Relaxed crystal structures

NiPtS2 (Pmmm), relaxed in r2SCAN+rVV10:
{"group": "Pmmm", "cell": {"a": 3.267, "b": 3.482, "c": 5.948}, "sites": [["Pt", "1e", 0, 0.5, 0], ["Ni", "1d", 0.5, 0, 0.5], ["S", "2q", 0, 0, 0.2583]]}

NiPdPt2S4 (Cmmm), relaxed in r2SCAN+rVV10:
{"group": "Cmmm", "cell": {"a": 6.766, "b": 6.948, "c": 6.037}, "sites": [["Ni", "2a", 0, 0, 0], ["Pd", "2b", 0.5, 0, 0], ["Pt", "4f", 0.25, 0.25, 0.5], ["S", "8o", 0.2387, 0, 0.2466]]}

MgPtS2 (C2/m), relaxed in r2SCAN+rVV10:
{"group": "C2/m", "cell": {"a": 7.298, "b": 3.534, "c": 6.21, "beta": 114.08}, "sites": [["Mg", "2a", 0, 0, 0], ["Pt", "2c", 0, 0, 0.5], ["S", "4i", 0.3766, 0, 0.232]]}
